Relaxed point defects in Ga2Se5 (C2/m)

Each is one defect in a periodic cell, named by the atoms that it adds and removes. Nearby atoms may have rearranged, and its site needn't be the most stable one. Unless it was free, the lattice is the bulk crystal's, which may come from another functional.

One Ga vacancy (Ga17Se45, net moment 1 μB), relaxed in r2SCAN+rVV10:
62
Lattice="7.1567 0 7.3666 0 -11.3428 0 11.5318 17.0143 -7.4275" pbc="T T T"
Se 13.478 15.039 -4.677
Se 13.497 7.517 -4.578
Ga 11.123 7.58 -4.558
Se 13.465 11.293 -4.579
Se 7.194 1.885 -4.493
Ga 11.075 3.741 -4.55
Se 7.192 5.653 -4.529
Se 7.195 9.452 -4.504
Ga 10.982 11.316 -4.497
Ga 13.144 9.37 -3.107
Ga 13.133 13.235 -3.133
Ga 6.881 0.001 -2.959
Se 10.636 1.875 -3.003
Ga 6.861 3.783 -2.968
Se 10.605 5.654 -3.012
Ga 6.858 7.559 -2.992
Se 10.642 9.413 -2.996
Se 12.822 5.58 -2.091
Se 14.115 13.275 -0.987
Se 1.672 -5.737 -0.889
Se 1.693 -1.968 -0.905
Se 7.972 -0.069 -0.888
Se 1.69 1.836 -0.882
Se 7.962 3.72 -0.9
Se 7.953 7.487 -0.923
Se 14.139 9.355 -0.948
Se 12.192 4.205 -0.224
Se 18.675 13.482 -0.07
Se 6.25 -5.421 -0.036
Se 6.258 -1.63 -0.029
Se 12.514 0.375 -0.048
Se 6.261 2.148 -0.031
Se 12.426 7.949 -0.026
Se 4.562 -7.629 0.825
Se 4.545 -3.848 0.818
Se 4.561 -0.063 0.82
Se 17.001 3.731 0.806
Se 17.011 7.463 0.83
Se 17.001 11.286 0.807
Se 10.794 -1.894 0.873
Se 10.774 1.774 0.917
Se 10.609 5.636 0.912
Ga 5.613 -7.582 2.923
Ga 5.592 -3.793 2.917
Se 8.077 -3.797 2.875
Ga 5.59 -0.005 2.927
Se 8.086 -0.021 2.887
Se 8.096 3.755 2.885
Ga 11.855 5.668 2.915
Ga 11.876 -1.864 2.966
Ga 11.873 1.881 2.978
Se 5.258 -5.693 4.444
Ga 7.744 -5.683 4.399
Se 11.526 -3.796 4.445
Se 5.243 -1.907 4.447
Ga 7.733 -1.901 4.406
Ga 7.746 1.878 4.416
Se 5.263 -9.474 4.455
Se 11.547 -0.007 4.513
Se 11.532 3.789 4.47
Se 7.164 -11.106 7.336
Se 7.138 -7.318 7.342

Zn in place of one Ga atom (Ga15Se40Zn, charge +1), loosely relaxed in r2SCAN+rVV10:
56
Lattice="5.3023 -7.5619 -7.4072 -5.3023 -7.5619 7.4072 -12.459 0 0.0406" pbc="T T T"
Se 4.971 -7.545 -7.137
Se -2.713 -7.777 -6.492
Se 0.895 -7.598 -4.571
Ga -1.561 -7.646 -4.428
Ga -7.865 -5.557 -4.429
Se -5.415 -5.644 -4.341
Ga -7.705 -9.26 -4.063
Se -5.163 -9.267 -3.887
Ga -5.645 -3.607 -3.116
Se -1.777 -9.617 -2.965
Ga 0.695 -9.494 -3.036
Ga 0.59 -5.764 -2.978
Se -1.905 -5.777 -2.883
Se -8.124 -3.636 -2.908
Ga -5.641 -11.445 -2.84
Se -8.097 -11.335 -2.807
Se -8.46 -7.347 -2.804
Zn -6.233 -6.6 -2.157
Se -4.645 -8.313 -1.736
Se -4.394 -3.604 -1.06
Se -10.677 -13.216 -0.871
Se -10.695 -9.466 -0.912
Se -10.705 -5.662 -0.902
Se -10.654 -1.921 -0.865
Se -4.577 -11.597 -0.755
Se -12.048 -11.348 -0.218
Se -5.805 -5.271 -0.085
Se -12.001 -3.78 -0.132
Se -6.218 -13.173 0.014
Se -6.306 -1.634 -0.016
Se -6.566 -9.525 0.071
Se -0.433 -7.553 0.13
Se -1.756 -13.253 0.844
Se -1.797 -9.423 0.819
Se -1.768 -5.667 0.83
Se -7.718 -4.102 0.765
Se -7.883 -7.673 0.853
Se -7.958 -11.405 0.986
Se -1.546 -1.853 1.168
Se -10.623 -9.298 2.806
Se -4.368 -11.395 2.939
Ga -13.129 -9.364 2.915
Ga -6.786 -7.631 2.941
Se -4.318 -7.644 2.889
Ga -13.113 -5.555 2.936
Se -10.596 -5.595 2.874
Ga -6.682 -3.891 2.919
Se -4.216 -3.871 2.892
Ga -6.833 -11.415 3.064
Se -13.452 -7.472 4.448
Ga -10.985 -7.479 4.383
Ga -4.626 -5.765 4.432
Se -7.164 -9.488 4.533
Ga -4.659 -9.493 4.468
Se -7.123 -5.742 4.459
Se -9.949 -7.569 6.53

Zn in place of one Ga atom (Ga15Se40Zn, atomic moments summing to 0.7 μB), relaxed in r2SCAN+rVV10:
56
Lattice="5.3023 -7.5619 -7.4072 -5.3023 -7.5619 7.4072 -12.459 0 0.0406" pbc="T T T"
Se -2.618 -7.552 -6.549
Se -5.263 -9.457 -4.462
Ga -1.553 -7.558 -4.453
Se 0.926 -7.552 -4.475
Se -5.26 -5.642 -4.462
Ga -7.726 -9.404 -4.416
Ga -7.724 -5.704 -4.415
Ga -5.635 -11.307 -2.955
Ga -5.634 -3.795 -2.952
Se -8.125 -11.328 -2.919
Se -1.909 -9.45 -2.931
Ga 0.582 -9.439 -2.943
Se -8.205 -7.554 -2.926
Zn -5.634 -7.551 -2.931
Se -1.91 -5.66 -2.936
Ga 0.581 -5.665 -2.945
Se -8.124 -3.777 -2.922
Se -10.79 -13.212 -0.808
Se -4.569 -11.322 -0.845
Se -10.793 -9.449 -0.821
Se -4.566 -7.552 -0.79
Se -10.796 -5.652 -0.821
Se -4.569 -3.783 -0.842
Se -10.79 -1.891 -0.805
Se -6.26 -13.238 -0.009
Se 0.016 -11.339 -0.026
Se -0.029 -7.554 0.021
Se -12.442 -3.768 0.021
Se -6.282 -1.916 0.005
Se -6.155 -9.425 0.067
Se -6.129 -5.733 0.066
Se -1.675 -13.226 0.858
Se -7.914 -11.329 0.857
Se -1.686 -9.435 0.85
Se -7.886 -7.553 0.868
Se -1.686 -5.669 0.853
Se -7.915 -3.76 0.86
Se -1.678 -1.875 0.858
Ga -6.84 -11.331 2.943
Se -4.35 -11.333 2.946
Ga -6.839 -3.778 2.946
Se -4.35 -3.772 2.948
Ga -13.052 -9.45 2.971
Se -10.565 -9.433 2.97
Ga -6.822 -7.556 2.964
Se -4.34 -7.556 2.967
Ga -13.051 -5.653 2.973
Se -10.564 -5.668 2.968
Se -7.205 -9.447 4.477
Ga -4.716 -9.449 4.483
Se -13.434 -7.552 4.488
Ga -10.946 -7.552 4.493
Se -7.206 -5.661 4.475
Ga -4.716 -5.661 4.481
Se -9.865 -7.543 6.571
Se -5.382 -7.554 7.399

Zn in place of one Ga atom (Ga39Se100Zn, charge -1), relaxed in r2SCAN+rVV10:
140
Lattice="-1.8545 0 -14.7738 11.5318 -9.4524 -7.4275 -11.5318 -9.4524 7.4275" pbc="T T T"
Se 9.654 -9.451 -22.184
Se 5.326 -9.453 -19.275
Ga 4.98 -11.337 -17.744
Se 8.659 -9.451 -17.737
Ga 4.98 -7.569 -17.744
Se 6.054 -11.342 -15.657
Se 6.055 -7.564 -15.657
Se -0.182 -17.006 -15.615
Se -0.176 -13.226 -15.626
Se -0.177 -9.452 -15.63
Se -0.177 -5.677 -15.623
Se -0.182 -1.899 -15.613
Se 4.377 -13.234 -14.8
Se -1.854 -11.349 -14.767
Se 4.38 -9.454 -14.801
Se -1.855 -7.557 -14.766
Se 4.378 -5.674 -14.799
Se 8.953 -9.453 -13.96
Se 2.694 -15.124 -13.943
Se 2.698 -11.344 -13.942
Se 2.699 -7.563 -13.941
Se 2.696 -3.784 -13.943
Se 0.045 -16.998 -11.878
Ga 3.774 -11.344 -11.858
Se 6.265 -11.345 -11.88
Ga 10.01 -9.456 -11.869
Ga 3.773 -7.564 -11.857
Se 6.264 -7.561 -11.879
Se 0.044 -1.902 -11.878
Ga -2.412 -17.062 -11.803
Se -6.194 -15.124 -11.835
Ga -2.446 -13.248 -11.814
Se 0.038 -13.221 -11.845
Se -6.196 -11.343 -11.834
Ga -2.454 -9.453 -11.819
Se 0.031 -9.451 -11.843
Se -6.196 -7.564 -11.833
Ga -2.447 -5.656 -11.814
Se 0.037 -5.681 -11.844
Se -6.194 -3.782 -11.835
Ga -2.413 -1.839 -11.804
Ga -0.313 -15.161 -10.358
Ga 5.899 -13.238 -10.357
Ga 5.9 -9.454 -10.356
Ga 5.899 -5.669 -10.355
Ga -0.314 -3.74 -10.359
Se -2.806 -15.133 -10.305
Ga -6.555 -13.235 -10.309
Se 3.412 -13.233 -10.333
Se -2.817 -11.345 -10.298
Ga -0.324 -11.346 -10.318
Ga -6.557 -9.453 -10.307
Se 3.414 -9.454 -10.332
Se -2.817 -7.561 -10.299
Ga -0.325 -7.557 -10.318
Ga -6.555 -5.672 -10.31
Se 3.411 -5.675 -10.331
Se -2.807 -3.771 -10.306
Se 0.743 -15.124 -8.25
Se 6.974 -9.454 -8.269
Se 0.748 -3.779 -8.254
Se -5.48 -13.232 -8.226
Se 0.761 -11.338 -8.243
Se -5.48 -9.453 -8.224
Se 0.76 -7.56 -8.242
Se -5.479 -5.673 -8.226
Se -0.869 -17.075 -7.39
Se -0.936 -13.27 -7.378
Se -7.166 -11.344 -7.37
Se 5.297 -11.344 -7.41
Se -0.91 -9.459 -7.382
Se -7.166 -7.563 -7.37
Se 5.298 -7.564 -7.41
Se -0.936 -5.647 -7.377
Se -0.87 -1.855 -7.389
Se 3.616 -9.454 -6.557
Se -2.607 -15.099 -6.534
Se 3.623 -13.237 -6.549
Se -2.601 -11.335 -6.532
Se -8.844 -9.454 -6.52
Se -2.601 -7.569 -6.53
Se 3.624 -5.673 -6.549
Se -2.613 -3.805 -6.527
Ga -1.53 -15.131 -4.462
Se 0.962 -15.127 -4.458
Ga 4.704 -13.233 -4.466
Ga -1.527 -11.351 -4.451
Se 0.963 -11.344 -4.463
Se -5.288 -9.454 -4.451
Ga 4.7 -9.454 -4.475
Se 0.963 -7.562 -4.461
Ga 4.704 -5.675 -4.466
Ga -1.531 -3.78 -4.455
Se 0.96 -3.78 -4.455
Ga -7.767 -13.234 -4.428
Se -5.278 -13.229 -4.448
Ga -7.782 -9.455 -4.427
Ga -1.527 -7.56 -4.449
Ga -7.766 -5.674 -4.429
Se -5.276 -5.677 -4.45
Se -1.888 -17.013 -2.924
Ga 0.601 -17.016 -2.925
Se 4.341 -15.125 -2.942
Se -1.882 -13.238 -2.921
Ga 0.603 -13.238 -2.935
Se -8.13 -11.344 -2.901
Ga -5.643 -11.341 -2.925
Se 4.342 -11.343 -2.945
Se -1.887 -9.455 -2.927
Ga 0.6 -9.454 -2.938
Zn -11.819 -9.45 -2.89
Se -8.13 -7.564 -2.902
Ga -5.644 -7.566 -2.926
Se 4.342 -7.565 -2.945
Se -1.884 -5.673 -2.919
Ga 0.603 -5.67 -2.932
Se 4.342 -3.783 -2.942
Se -1.889 -1.896 -2.92
Ga 0.6 -1.892 -2.923
Se -4.555 -15.127 -0.843
Se -4.557 -11.343 -0.843
Se -10.782 -9.452 -0.758
Se -4.559 -7.565 -0.844
Se -4.556 -3.781 -0.843
Se -0.012 -15.135 0.002
Se -6.23 -13.235 0.02
Se -6.233 -9.455 0.021
Se -6.232 -5.674 0.02
Se -0.015 -3.768 0.003
Se -1.664 -17.009 0.878
Se -1.675 -13.226 0.873
Se -7.906 -11.349 0.878
Se -1.676 -9.454 0.869
Se -7.907 -7.563 0.879
Se -1.676 -5.68 0.873
Se -1.666 -1.895 0.878
Ga -6.828 -11.346 2.962
Se -10.563 -9.454 2.984
Ga -6.829 -7.563 2.962
Se -7.192 -9.455 4.486
